Relaxed structures from a DFT study of these cases:
- a 2-atom Mo cluster on bare α-MoO3(010)
- a single Mo adatom on bare α-MoO3(010)
- a 3-atom Mo cluster on bare α-MoO3(010)
- a 4-atom Mo cluster on bare α-MoO3(010)
- a 5-atom Mo cluster on bare α-MoO3(010)
- a 6-atom Mo cluster on bare α-MoO3(010)

They can include metastable forms and reference structures, such as a clean host or a free molecule. Learned potentials proposed many of the starting structures, and made any amorphous part.

A slab (Mo21O54), relaxed in r2SCAN+rVV10 with the first 27 atoms held:
75
Lattice="11.0355 0 0 0 11.7096 0 0 0 24.7" pbc="T T F"
O 2.754 3.767 2
O 6.432 3.767 2
O 10.111 3.767 2
O 2.754 7.671 2
O 6.432 7.671 2
O 10.111 7.671 2
O 2.754 11.574 2
O 6.432 11.574 2
O 10.111 11.574 2
Mo 2.754 3.602 3.657
Mo 6.432 3.602 3.657
Mo 10.111 3.602 3.657
Mo 2.754 7.505 3.657
Mo 6.432 7.505 3.657
Mo 10.111 7.505 3.657
Mo 2.754 11.408 3.657
Mo 6.432 11.408 3.657
Mo 10.111 11.408 3.657
O 2.754 1.868 3.876
O 6.432 1.868 3.876
O 10.111 1.868 3.876
O 2.754 5.771 3.876
O 6.432 5.771 3.876
O 10.111 5.771 3.876
O 2.754 9.674 3.876
O 6.432 9.674 3.876
O 10.111 9.674 3.876
O 0.902 3.89 4.237
O 4.605 3.888 4.237
O 8.272 3.898 4.156
O 0.917 7.802 4.242
O 4.591 7.802 4.243
O 8.271 7.788 4.18
O 0.92 11.677 4.203
O 4.588 11.676 4.204
O 8.271 11.702 4.179
O 2.753 3.841 5.793
O 2.752 7.963 5.925
O 6.448 0.009 6.024
O 10.096 0.009 6.022
O 6.411 7.793 6.038
O 10.134 7.792 6.034
O 6.481 3.926 6.065
O 10.062 3.923 6.066
O 2.752 11.697 6.073
O 8.272 9.781 6.332
O 0.914 1.942 6.405
O 4.594 1.94 6.406
O 8.27 2.031 6.428
O 1.062 5.922 6.371
O 4.446 5.922 6.372
O 8.272 5.957 6.375
Mo 0.951 3.875 6.475
Mo 4.554 3.869 6.476
Mo 0.932 8.019 6.499
Mo 4.574 8.015 6.502
O 0.848 9.791 6.498
O 4.658 9.791 6.497
Mo 0.914 0.123 6.632
Mo 4.593 0.116 6.635
Mo 8.271 0.272 6.579
Mo 8.27 4.182 6.639
Mo 8.271 8.037 6.583
O 8.271 0.06 8.236
Mo 1.388 5.562 8.234
Mo 4.117 5.559 8.235
O 1.116 7.677 8.227
O 4.389 7.677 8.228
O 0.972 0.075 8.303
O 4.531 0.071 8.305
O 8.268 4.086 8.31
O 8.272 7.933 8.254
Mo 2.752 3.594 8.445
O 0.744 3.711 8.518
O 4.761 3.709 8.52

A slab (Mo21O54), relaxed in r2SCAN+rVV10 with the first 27 atoms held:
75
Lattice="11.0355 0 0 0 11.7096 0 0 0 24.7" pbc="T T F"
O 2.754 3.767 2
O 6.432 3.767 2
O 10.111 3.767 2
O 2.754 7.671 2
O 6.432 7.671 2
O 10.111 7.671 2
O 2.754 11.574 2
O 6.432 11.574 2
O 10.111 11.574 2
Mo 2.754 3.602 3.657
Mo 6.432 3.602 3.657
Mo 10.111 3.602 3.657
Mo 2.754 7.505 3.657
Mo 6.432 7.505 3.657
Mo 10.111 7.505 3.657
Mo 2.754 11.408 3.657
Mo 6.432 11.408 3.657
Mo 10.111 11.408 3.657
O 2.754 1.868 3.876
O 6.432 1.868 3.876
O 10.111 1.868 3.876
O 2.754 5.771 3.876
O 6.432 5.771 3.876
O 10.111 5.771 3.876
O 2.754 9.674 3.876
O 6.432 9.674 3.876
O 10.111 9.674 3.876
O 8.275 3.882 4.194
O 8.268 7.767 4.151
O 0.911 11.655 4.233
O 4.597 11.662 4.212
O 8.275 11.683 4.207
O 0.9 3.81 4.281
O 4.597 3.863 4.282
O 0.911 7.743 4.324
O 4.603 7.746 4.328
O 2.736 3.662 5.964
O 6.466 3.853 6.021
O 2.84 7.724 6.043
O 10.013 7.786 6.013
O 6.469 7.895 6
O 6.425 11.67 6.047
O 2.798 0.001 6.073
O 10.094 0.001 6.098
O 10.062 3.906 6.122
Mo 2.896 5.663 6.197
O 0.876 5.83 6.214
O 8.25 2.018 6.408
O 4.894 5.945 6.407
O 8.198 5.912 6.433
Mo 0.814 8.025 6.421
O 0.898 9.768 6.437
O 8.276 9.811 6.449
O 4.667 1.949 6.453
Mo 4.699 8.108 6.507
O 4.594 9.82 6.504
Mo 4.603 0.195 6.638
Mo 8.285 0.246 6.62
O 0.849 1.89 6.593
Mo 0.824 3.732 6.593
Mo 4.657 3.887 6.556
Mo 8.241 4.137 6.643
Mo 0.921 0.031 6.702
Mo 8.276 8.057 6.672
Mo 1.444 5.612 8.151
Mo 4.152 5.604 8.244
O 0.807 7.443 8.22
O 4.57 7.66 8.243
O 4.579 0.039 8.302
O 8.277 0.114 8.283
O 8.203 4.009 8.31
O 8.264 7.903 8.338
O 4.45 3.708 8.438
O 0.992 11.6 8.355
O 0.92 3.775 8.483

A slab (Mo21O54), relaxed in PBEsol with the first 27 atoms held:
75
Lattice="11.0355 0 0 0 11.7096 0 0 0 24.7" pbc="T T F"
O 2.754 3.767 2
O 6.432 3.767 2
O 10.111 3.767 2
O 2.754 7.671 2
O 6.432 7.671 2
O 10.111 7.671 2
O 2.754 11.574 2
O 6.432 11.574 2
O 10.111 11.574 2
Mo 2.754 3.602 3.657
Mo 6.432 3.602 3.657
Mo 10.111 3.602 3.657
Mo 2.754 7.505 3.657
Mo 6.432 7.505 3.657
Mo 10.111 7.505 3.657
Mo 2.754 11.408 3.657
Mo 6.432 11.408 3.657
Mo 10.111 11.408 3.657
O 2.754 1.868 3.876
O 6.432 1.868 3.876
O 10.111 1.868 3.876
O 2.754 5.771 3.876
O 6.432 5.771 3.876
O 10.111 5.771 3.876
O 2.754 9.674 3.876
O 6.432 9.674 3.876
O 10.111 9.674 3.876
O 8.271 3.892 4.149
O 0.905 3.88 4.241
O 4.603 3.88 4.241
O 0.917 7.802 4.235
O 4.591 7.802 4.235
O 8.271 7.782 4.174
O 0.92 11.676 4.199
O 4.588 11.676 4.199
O 8.271 11.697 4.174
O 2.754 3.836 5.798
O 2.753 7.955 5.912
O 6.444 0.008 6.019
O 10.1 0.009 6.017
O 6.408 7.791 6.036
O 10.136 7.791 6.035
O 6.476 3.923 6.06
O 10.067 3.922 6.059
O 2.753 11.699 6.074
O 8.272 9.774 6.34
O 0.913 1.939 6.429
O 4.593 1.938 6.429
O 8.272 2.021 6.429
O 1.061 5.915 6.352
O 4.447 5.915 6.353
O 8.272 5.945 6.387
Mo 0.947 3.865 6.466
Mo 4.559 3.861 6.466
Mo 0.934 8.006 6.488
Mo 4.573 8.004 6.489
O 0.857 9.784 6.495
O 4.649 9.784 6.494
Mo 0.913 0.107 6.624
Mo 4.595 0.103 6.626
Mo 8.271 0.25 6.572
Mo 8.271 4.156 6.633
Mo 8.271 8.016 6.579
O 8.272 0.046 8.233
Mo 1.39 5.583 8.21
Mo 4.116 5.582 8.211
O 1.123 7.666 8.224
O 4.385 7.665 8.226
O 0.956 0.038 8.299
O 4.55 0.037 8.3
O 8.271 4.057 8.307
O 8.272 7.917 8.253
Mo 2.753 3.617 8.435
O 0.758 3.74 8.512
O 4.749 3.739 8.512

A slab (Mo21O54), relaxed in rev-vdW-DF2 with the first 27 atoms held:
75
Lattice="11.0355 0 0 0 11.7096 0 0 0 24.7" pbc="T T F"
O 2.754 3.767 2
O 6.432 3.767 2
O 10.111 3.767 2
O 2.754 7.671 2
O 6.432 7.671 2
O 10.111 7.671 2
O 2.754 11.574 2
O 6.432 11.574 2
O 10.111 11.574 2
Mo 2.754 3.602 3.657
Mo 6.432 3.602 3.657
Mo 10.111 3.602 3.657
Mo 2.754 7.505 3.657
Mo 6.432 7.505 3.657
Mo 10.111 7.505 3.657
Mo 2.754 11.408 3.657
Mo 6.432 11.408 3.657
Mo 10.111 11.408 3.657
O 2.754 1.868 3.876
O 6.432 1.868 3.876
O 10.111 1.868 3.876
O 2.754 5.771 3.876
O 6.432 5.771 3.876
O 10.111 5.771 3.876
O 2.754 9.674 3.876
O 6.432 9.674 3.876
O 10.111 9.674 3.876
O 8.271 3.895 4.164
O 8.271 7.787 4.193
O 0.92 11.678 4.214
O 4.588 11.679 4.215
O 8.271 11.703 4.19
O 0.904 3.887 4.258
O 4.604 3.886 4.259
O 0.916 7.803 4.253
O 4.592 7.803 4.253
O 2.754 3.833 5.825
O 2.753 7.947 5.951
O 6.477 3.918 6.103
O 10.066 3.917 6.103
O 6.408 7.781 6.077
O 10.136 7.779 6.076
O 2.753 11.677 6.119
O 6.446 11.707 6.064
O 10.098 11.707 6.063
O 0.911 1.93 6.446
O 4.596 1.929 6.446
O 1.066 5.912 6.411
O 4.442 5.912 6.411
O 8.271 5.94 6.438
O 8.271 9.77 6.379
O 8.271 2.018 6.479
Mo 0.948 3.857 6.51
Mo 4.559 3.854 6.51
Mo 0.934 7.996 6.546
Mo 4.573 7.994 6.548
O 0.848 9.782 6.543
O 4.659 9.782 6.543
Mo 8.272 0.237 6.636
Mo 8.271 8.006 6.641
Mo 0.912 0.098 6.684
Mo 4.595 0.095 6.686
Mo 8.271 4.144 6.703
O 8.272 0.041 8.307
Mo 1.384 5.565 8.286
Mo 4.123 5.564 8.287
O 1.115 7.673 8.293
O 4.392 7.673 8.294
O 8.271 7.922 8.324
O 0.958 0.061 8.369
O 4.548 0.059 8.369
O 8.271 4.058 8.386
Mo 2.753 3.584 8.508
O 0.74 3.708 8.566
O 4.767 3.707 8.567

A slab (Mo21O54), relaxed in PBEsol with the first 27 atoms held:
75
Lattice="11.0355 0 0 0 11.7096 0 0 0 24.7" pbc="T T F"
O 2.754 3.767 2
O 6.432 3.767 2
O 10.111 3.767 2
O 2.754 7.671 2
O 6.432 7.671 2
O 10.111 7.671 2
O 2.754 11.574 2
O 6.432 11.574 2
O 10.111 11.574 2
Mo 2.754 3.602 3.657
Mo 6.432 3.602 3.657
Mo 10.111 3.602 3.657
Mo 2.754 7.505 3.657
Mo 6.432 7.505 3.657
Mo 10.111 7.505 3.657
Mo 2.754 11.408 3.657
Mo 6.432 11.408 3.657
Mo 10.111 11.408 3.657
O 2.754 1.868 3.876
O 6.432 1.868 3.876
O 10.111 1.868 3.876
O 2.754 5.771 3.876
O 6.432 5.771 3.876
O 10.111 5.771 3.876
O 2.754 9.674 3.876
O 6.432 9.674 3.876
O 10.111 9.674 3.876
O 8.271 3.843 4.206
O 8.271 7.72 4.177
O 0.914 11.639 4.235
O 4.593 11.639 4.236
O 8.272 11.645 4.22
O 0.913 3.821 4.303
O 4.595 3.821 4.305
O 0.924 7.742 4.331
O 4.584 7.742 4.331
O 2.753 3.593 5.972
O 2.753 7.671 6.024
O 6.459 7.864 6.042
O 10.084 7.864 6.041
O 2.754 0.009 6.072
O 6.45 3.849 6.102
O 10.094 3.849 6.099
Mo 2.753 5.618 6.141
O 6.406 11.672 6.096
O 10.137 11.671 6.097
O 0.76 5.897 6.279
O 4.747 5.897 6.278
Mo 0.826 8.072 6.434
Mo 4.682 8.072 6.434
O 8.272 1.941 6.452
Mo 0.858 3.826 6.548
Mo 4.651 3.825 6.548
O 8.275 5.849 6.476
O 0.961 9.793 6.481
O 4.547 9.793 6.481
O 8.272 9.761 6.464
Mo 8.271 0.097 6.644
O 0.851 1.919 6.579
O 4.655 1.919 6.577
Mo 0.906 0.128 6.663
Mo 4.601 0.128 6.663
Mo 8.273 4.004 6.667
Mo 8.272 7.931 6.681
Mo 1.396 5.618 8.155
Mo 4.111 5.617 8.154
O 0.954 7.583 8.195
O 4.553 7.583 8.195
O 8.27 0.015 8.312
O 8.274 3.921 8.338
O 0.934 11.633 8.325
O 4.573 11.632 8.325
O 8.272 7.845 8.352
O 1.057 3.765 8.456
O 4.45 3.764 8.455

A slab (Mo21O54), relaxed in rev-vdW-DF2 with the first 27 atoms held:
75
Lattice="11.0355 0 0 0 11.7096 0 0 0 24.7" pbc="T T F"
O 2.754 3.767 2
O 6.432 3.767 2
O 10.111 3.767 2
O 2.754 7.671 2
O 6.432 7.671 2
O 10.111 7.671 2
O 2.754 11.574 2
O 6.432 11.574 2
O 10.111 11.574 2
Mo 2.754 3.602 3.657
Mo 6.432 3.602 3.657
Mo 10.111 3.602 3.657
Mo 2.754 7.505 3.657
Mo 6.432 7.505 3.657
Mo 10.111 7.505 3.657
Mo 2.754 11.408 3.657
Mo 6.432 11.408 3.657
Mo 10.111 11.408 3.657
O 2.754 1.868 3.876
O 6.432 1.868 3.876
O 10.111 1.868 3.876
O 2.754 5.771 3.876
O 6.432 5.771 3.876
O 10.111 5.771 3.876
O 2.754 9.674 3.876
O 6.432 9.674 3.876
O 10.111 9.674 3.876
O 8.28 3.864 4.213
O 8.27 7.749 4.18
O 0.913 11.652 4.248
O 4.593 11.654 4.23
O 8.275 11.669 4.23
O 0.905 3.816 4.322
O 4.593 3.85 4.305
O 4.588 7.733 4.337
O 0.919 7.752 4.342
O 2.755 3.631 5.991
O 2.795 7.708 6.049
O 6.459 7.903 6.046
O 2.775 0.01 6.12
O 6.454 3.818 6.062
O 10.045 7.798 6.059
O 6.419 11.66 6.113
O 10.114 11.701 6.149
O 10.08 3.882 6.198
Mo 2.865 5.649 6.213
O 0.838 5.853 6.269
O 4.878 5.916 6.433
O 8.259 1.987 6.49
O 8.216 5.867 6.495
Mo 0.81 8.02 6.482
O 0.914 9.768 6.494
O 4.546 9.798 6.528
O 8.289 9.783 6.506
O 0.854 1.895 6.63
O 4.661 1.916 6.56
Mo 0.845 3.751 6.609
Mo 4.657 3.834 6.595
Mo 4.688 8.06 6.558
Mo 0.917 0.042 6.747
Mo 4.601 0.125 6.717
Mo 8.28 0.161 6.694
Mo 8.239 4.049 6.722
Mo 8.264 7.985 6.723
Mo 1.435 5.605 8.196
Mo 4.135 5.594 8.276
O 0.875 7.524 8.27
O 4.577 7.643 8.317
O 8.276 0.064 8.371
O 8.181 3.965 8.403
O 8.252 7.863 8.402
O 0.968 11.601 8.417
O 4.584 11.674 8.392
O 4.437 3.711 8.505
O 1.013 3.753 8.523

A slab (Mo22O54), relaxed in r2SCAN+rVV10 with the first 27 atoms held:
76
Lattice="11.0355 0 0 0 11.7096 0 0 0 24.7" pbc="T T F"
O 2.754 3.767 2
O 6.432 3.767 2
O 10.111 3.767 2
O 2.754 7.671 2
O 6.432 7.671 2
O 10.111 7.671 2
O 2.754 11.574 2
O 6.432 11.574 2
O 10.111 11.574 2
Mo 2.754 3.602 3.657
Mo 6.432 3.602 3.657
Mo 10.111 3.602 3.657
Mo 2.754 7.505 3.657
Mo 6.432 7.505 3.657
Mo 10.111 7.505 3.657
Mo 2.754 11.408 3.657
Mo 6.432 11.408 3.657
Mo 10.111 11.408 3.657
O 2.754 1.868 3.876
O 6.432 1.868 3.876
O 10.111 1.868 3.876
O 2.754 5.771 3.876
O 6.432 5.771 3.876
O 10.111 5.771 3.876
O 2.754 9.674 3.876
O 6.432 9.674 3.876
O 10.111 9.674 3.876
O 0.911 0.006 4.184
O 0.915 3.878 4.203
O 4.593 3.88 4.213
O 8.272 3.894 4.198
O 0.889 7.773 4.226
O 4.6 7.768 4.2
O 4.59 11.708 4.222
O 8.298 11.699 4.228
O 8.273 7.767 4.271
O 6.469 0.025 5.787
O 2.693 0.081 5.935
O 2.741 7.706 5.888
O 6.391 7.8 6.045
O 2.748 3.877 6.071
O 6.433 3.911 6.063
O 10.118 3.92 6.08
O 10.206 11.65 6.074
O 10.101 7.862 6.163
O 4.45 9.825 6.332
Mo 4.66 0.149 6.444
O 4.65 1.917 6.427
O 8.284 2.01 6.408
O 0.911 5.858 6.444
O 1.076 9.806 6.393
O 8.182 9.75 6.367
Mo 8.265 0.083 6.49
O 0.867 1.97 6.542
O 4.585 5.832 6.48
O 8.274 5.896 6.468
Mo 8.227 7.679 6.546
Mo 4.52 7.772 6.535
Mo 0.962 0.204 6.591
Mo 8.273 3.835 6.633
Mo 4.592 4.014 6.63
Mo 0.952 7.788 6.563
Mo 0.919 4.045 6.661
Mo 1.66 9.556 8.247
Mo 3.941 9.576 8.232
O 4.598 3.832 8.29
O 8.242 3.949 8.298
O 0.949 3.957 8.324
O 8.089 7.991 8.282
Mo 7.98 10.117 8.27
O 1.094 11.567 8.341
Mo 6.422 0.006 8.438
O 1.049 7.663 8.411
O 4.462 7.654 8.375
O 4.407 11.601 8.414
O 8.439 0.342 8.524

A slab (Mo22O54, net moment 2 μB), relaxed in r2SCAN+rVV10 with the first 27 atoms held:
76
Lattice="11.0355 0 0 0 11.7096 0 0 0 24.7" pbc="T T F"
O 2.754 3.767 2
O 6.432 3.767 2
O 10.111 3.767 2
O 2.754 7.671 2
O 6.432 7.671 2
O 10.111 7.671 2
O 2.754 11.574 2
O 6.432 11.574 2
O 10.111 11.574 2
Mo 2.754 3.602 3.657
Mo 6.432 3.602 3.657
Mo 10.111 3.602 3.657
Mo 2.754 7.505 3.657
Mo 6.432 7.505 3.657
Mo 10.111 7.505 3.657
Mo 2.754 11.408 3.657
Mo 6.432 11.408 3.657
Mo 10.111 11.408 3.657
O 2.754 1.868 3.876
O 6.432 1.868 3.876
O 10.111 1.868 3.876
O 2.754 5.771 3.876
O 6.432 5.771 3.876
O 10.111 5.771 3.876
O 2.754 9.674 3.876
O 6.432 9.674 3.876
O 10.111 9.674 3.876
O 0.911 3.87 4.203
O 4.595 3.873 4.209
O 8.27 3.864 4.211
O 0.905 7.804 4.196
O 4.614 7.797 4.246
O 8.278 7.769 4.203
O 8.282 11.685 4.2
O 4.591 0.008 4.253
O 0.895 11.701 4.277
O 2.775 7.743 5.785
O 2.682 0.066 5.889
O 6.465 0.085 5.928
O 2.734 3.931 6.039
O 6.504 7.738 5.96
O 10.077 7.826 6.049
O 6.425 3.894 6.106
O 10.124 3.907 6.074
O 10.106 11.612 6.102
O 0.924 5.944 6.34
Mo 4.609 0.301 6.361
O 8.197 9.71 6.421
O 4.502 9.853 6.377
Mo 0.841 0.294 6.466
O 8.294 1.932 6.517
O 0.843 2.03 6.492
O 4.568 2.037 6.473
O 8.319 5.823 6.473
O 4.597 5.888 6.483
Mo 4.582 7.781 6.506
O 1.072 9.754 6.455
Mo 8.205 0.023 6.615
Mo 0.904 4.151 6.596
Mo 8.299 7.595 6.56
Mo 1.041 7.875 6.58
Mo 8.263 3.784 6.68
Mo 4.593 4.066 6.657
Mo 2.733 10.121 7.608
O 1.287 11.579 8.129
Mo 5.315 9.599 8.25
O 4.301 11.44 8.201
O 8.231 3.927 8.337
O 4.559 3.952 8.323
O 0.95 4.08 8.263
O 8.196 7.878 8.321
Mo 7.588 9.856 8.27
O 0.84 7.729 8.419
O 8.196 0.06 8.455
Mo 2.796 8.007 8.5
O 4.831 7.707 8.608

A slab (Mo22O54), relaxed in r2SCAN+rVV10 with the first 27 atoms held:
76
Lattice="11.0355 0 0 0 11.7096 0 0 0 24.7" pbc="T T F"
O 2.754 3.767 2
O 6.432 3.767 2
O 10.111 3.767 2
O 2.754 7.671 2
O 6.432 7.671 2
O 10.111 7.671 2
O 2.754 11.574 2
O 6.432 11.574 2
O 10.111 11.574 2
Mo 2.754 3.602 3.657
Mo 6.432 3.602 3.657
Mo 10.111 3.602 3.657
Mo 2.754 7.505 3.657
Mo 6.432 7.505 3.657
Mo 10.111 7.505 3.657
Mo 2.754 11.408 3.657
Mo 6.432 11.408 3.657
Mo 10.111 11.408 3.657
O 2.754 1.868 3.876
O 6.432 1.868 3.876
O 10.111 1.868 3.876
O 2.754 5.771 3.876
O 6.432 5.771 3.876
O 10.111 5.771 3.876
O 2.754 9.674 3.876
O 6.432 9.674 3.876
O 10.111 9.674 3.876
O 0.922 3.853 4.224
O 4.587 3.852 4.222
O 8.278 3.877 4.203
O 8.29 7.793 4.173
O 8.283 11.587 4.248
O 0.895 7.763 4.282
O 4.61 7.782 4.253
O 0.919 11.672 4.286
O 4.59 11.652 4.31
O 2.761 7.755 5.794
O 2.756 0.226 5.95
O 6.439 3.968 6.049
O 6.524 7.466 5.952
O 10.124 0.006 6.093
O 2.779 3.822 6.099
O 10.108 3.883 6.063
Mo 6.479 9.522 6.058
O 6.454 11.629 6.093
O 10.076 7.874 6.246
O 8.22 2.016 6.253
O 4.447 9.845 6.254
O 4.506 5.822 6.44
O 1.109 9.812 6.402
Mo 0.941 0.179 6.544
Mo 4.52 0.294 6.477
O 0.851 1.979 6.531
O 4.745 2.019 6.507
O 0.943 5.818 6.451
Mo 0.965 7.735 6.514
Mo 4.568 7.757 6.491
Mo 8.291 4.038 6.62
Mo 4.593 4.055 6.649
O 8.383 5.845 6.569
Mo 8.368 0.303 6.662
Mo 0.918 3.951 6.67
O 8.203 9.852 6.711
Mo 8.276 7.758 6.873
Mo 4.223 9.428 8.225
O 4.374 11.541 8.178
O 8.424 0.35 8.332
O 8.282 3.787 8.27
O 0.954 3.936 8.341
O 4.57 3.962 8.323
Mo 1.413 9.462 8.259
O 1.122 11.571 8.274
Mo 2.787 7.501 8.482
O 4.789 7.549 8.518
O 8.135 7.738 8.531
O 0.784 7.618 8.577

A slab (Mo22O54), relaxed in r2SCAN+rVV10 with the first 27 atoms held:
76
Lattice="11.0355 0 0 0 11.7096 0 0 0 24.7" pbc="T T F"
O 2.754 3.767 2
O 6.432 3.767 2
O 10.111 3.767 2
O 2.754 7.671 2
O 6.432 7.671 2
O 10.111 7.671 2
O 2.754 11.574 2
O 6.432 11.574 2
O 10.111 11.574 2
Mo 2.754 3.602 3.657
Mo 6.432 3.602 3.657
Mo 10.111 3.602 3.657
Mo 2.754 7.505 3.657
Mo 6.432 7.505 3.657
Mo 10.111 7.505 3.657
Mo 2.754 11.408 3.657
Mo 6.432 11.408 3.657
Mo 10.111 11.408 3.657
O 2.754 1.868 3.876
O 6.432 1.868 3.876
O 10.111 1.868 3.876
O 2.754 5.771 3.876
O 6.432 5.771 3.876
O 10.111 5.771 3.876
O 2.754 9.674 3.876
O 6.432 9.674 3.876
O 10.111 9.674 3.876
O 8.29 7.737 4.135
O 8.273 3.849 4.245
O 0.916 3.873 4.233
O 8.275 11.649 4.203
O 4.592 3.826 4.253
O 4.562 7.709 4.321
O 0.948 7.751 4.34
O 4.556 11.625 4.348
O 0.94 11.697 4.289
O 6.547 7.58 5.91
O 10.062 0.014 5.986
O 6.482 0.141 5.98
O 2.718 3.87 6.037
O 10.158 3.968 6.077
O 9.991 7.784 6.142
O 0.681 9.818 6.14
O 6.426 3.799 6.172
O 4.985 9.596 6.292
O 2.672 11.394 6.293
O 0.932 1.94 6.443
O 8.36 1.965 6.447
O 4.543 5.777 6.447
Mo 4.688 7.522 6.396
O 2.807 8.118 6.385
Mo 0.801 0.222 6.496
O 4.479 1.821 6.546
O 1.011 6.035 6.491
Mo 0.819 8.133 6.538
O 8.191 9.812 6.454
Mo 4.638 11.589 6.501
Mo 8.23 0.196 6.57
Mo 0.932 4.251 6.577
Mo 4.575 3.66 6.654
Mo 8.274 3.995 6.704
O 8.269 5.821 6.657
Mo 8.211 7.777 6.719
O 0.949 3.983 8.229
Mo 5.369 9.758 8.214
O 4.532 3.875 8.308
Mo 2.586 8.665 8.297
Mo 7.667 9.656 8.338
Mo 2.774 10.987 8.263
O 0.806 11.586 8.279
O 8.182 11.693 8.333
O 8.275 3.77 8.355
O 4.538 7.919 8.381
O 0.686 8.164 8.433
O 8.096 7.712 8.567
O 4.663 11.574 8.651

A slab (Mo22O54, net moment 2 μB), relaxed in r2SCAN+rVV10 with the first 27 atoms held:
76
Lattice="11.0355 0 0 0 11.7096 0 0 0 24.7" pbc="T T F"
O 2.754 3.767 2
O 6.432 3.767 2
O 10.111 3.767 2
O 2.754 7.671 2
O 6.432 7.671 2
O 10.111 7.671 2
O 2.754 11.574 2
O 6.432 11.574 2
O 10.111 11.574 2
Mo 2.754 3.602 3.657
Mo 6.432 3.602 3.657
Mo 10.111 3.602 3.657
Mo 2.754 7.505 3.657
Mo 6.432 7.505 3.657
Mo 10.111 7.505 3.657
Mo 2.754 11.408 3.657
Mo 6.432 11.408 3.657
Mo 10.111 11.408 3.657
O 2.754 1.868 3.876
O 6.432 1.868 3.876
O 10.111 1.868 3.876
O 2.754 5.771 3.876
O 6.432 5.771 3.876
O 10.111 5.771 3.876
O 2.754 9.674 3.876
O 6.432 9.674 3.876
O 10.111 9.674 3.876
O 8.263 3.817 4.244
O 0.915 3.881 4.209
O 0.915 7.77 4.223
O 0.915 11.666 4.208
O 4.598 3.812 4.26
O 4.562 7.734 4.312
O 8.303 7.738 4.311
O 4.585 11.658 4.301
O 8.281 11.665 4.297
O 6.435 7.763 5.776
O 6.443 0.119 5.947
O 2.689 3.827 6.07
O 10.158 3.819 6.068
O 2.752 11.655 6.068
O 10.102 11.656 6.063
O 4.452 5.725 6.249
O 8.467 5.739 6.236
O 2.719 7.838 6.196
O 10.153 7.856 6.187
O 6.436 3.8 6.262
O 0.908 1.963 6.371
Mo 6.457 5.801 6.436
O 0.915 9.823 6.444
O 4.745 9.754 6.369
O 8.122 9.768 6.366
Mo 4.604 0.087 6.509
Mo 8.264 0.12 6.504
O 0.903 5.923 6.482
Mo 4.604 7.74 6.511
Mo 8.273 7.755 6.506
Mo 0.92 0.228 6.609
O 4.492 1.898 6.629
O 8.366 1.914 6.648
Mo 0.904 4.16 6.623
Mo 0.919 8.078 6.725
Mo 4.458 3.809 6.803
Mo 8.393 3.859 6.835
Mo 5.21 9.422 8.223
Mo 7.677 9.436 8.221
O 0.92 0.109 8.281
O 0.906 3.937 8.282
O 4.805 11.416 8.264
O 8.074 11.428 8.258
O 0.917 7.972 8.398
O 4.378 3.929 8.462
O 8.509 3.949 8.492
Mo 6.449 6.952 8.493
O 4.582 7.579 8.66
O 8.309 7.595 8.659

A slab (Mo22O54), relaxed in PBEsol with the first 27 atoms held:
76
Lattice="11.0355 0 0 0 11.7096 0 0 0 24.7" pbc="T T F"
O 2.754 3.767 2
O 6.432 3.767 2
O 10.111 3.767 2
O 2.754 7.671 2
O 6.432 7.671 2
O 10.111 7.671 2
O 2.754 11.574 2
O 6.432 11.574 2
O 10.111 11.574 2
Mo 2.754 3.602 3.657
Mo 6.432 3.602 3.657
Mo 10.111 3.602 3.657
Mo 2.754 7.505 3.657
Mo 6.432 7.505 3.657
Mo 10.111 7.505 3.657
Mo 2.754 11.408 3.657
Mo 6.432 11.408 3.657
Mo 10.111 11.408 3.657
O 2.754 1.868 3.876
O 6.432 1.868 3.876
O 10.111 1.868 3.876
O 2.754 5.771 3.876
O 6.432 5.771 3.876
O 10.111 5.771 3.876
O 2.754 9.674 3.876
O 6.432 9.674 3.876
O 10.111 9.674 3.876
O 0.921 3.852 4.216
O 4.589 3.857 4.216
O 8.276 3.869 4.196
O 4.61 7.776 4.246
O 8.291 7.785 4.161
O 8.271 11.592 4.223
O 0.901 7.754 4.287
O 0.917 11.671 4.261
O 4.603 11.672 4.288
O 2.769 7.748 5.797
O 2.749 0.191 5.91
O 6.524 7.454 5.944
O 6.436 3.958 6.043
Mo 6.485 9.518 6.007
O 2.777 3.842 6.087
O 10.114 3.885 6.062
O 6.462 11.626 6.085
O 10.13 11.704 6.084
O 10.085 7.853 6.227
O 4.445 9.842 6.202
O 8.233 2.004 6.281
Mo 4.531 0.297 6.424
O 1.092 9.813 6.382
Mo 0.946 0.17 6.533
O 0.87 1.968 6.517
O 4.723 2.021 6.465
O 0.944 5.824 6.477
O 4.521 5.832 6.489
Mo 0.973 7.733 6.506
Mo 4.588 7.764 6.468
Mo 8.291 4.007 6.617
Mo 4.595 4.054 6.636
O 8.377 5.83 6.567
Mo 8.368 0.271 6.671
Mo 0.918 3.95 6.655
O 8.195 9.836 6.693
Mo 8.286 7.734 6.826
O 4.392 11.533 8.141
Mo 1.426 9.5 8.235
Mo 4.252 9.485 8.167
O 8.432 0.307 8.342
O 8.282 3.784 8.274
O 0.94 3.901 8.33
O 4.583 3.904 8.31
O 1.145 11.571 8.276
Mo 2.816 7.556 8.466
O 4.803 7.607 8.496
O 8.142 7.745 8.489
O 0.82 7.662 8.574
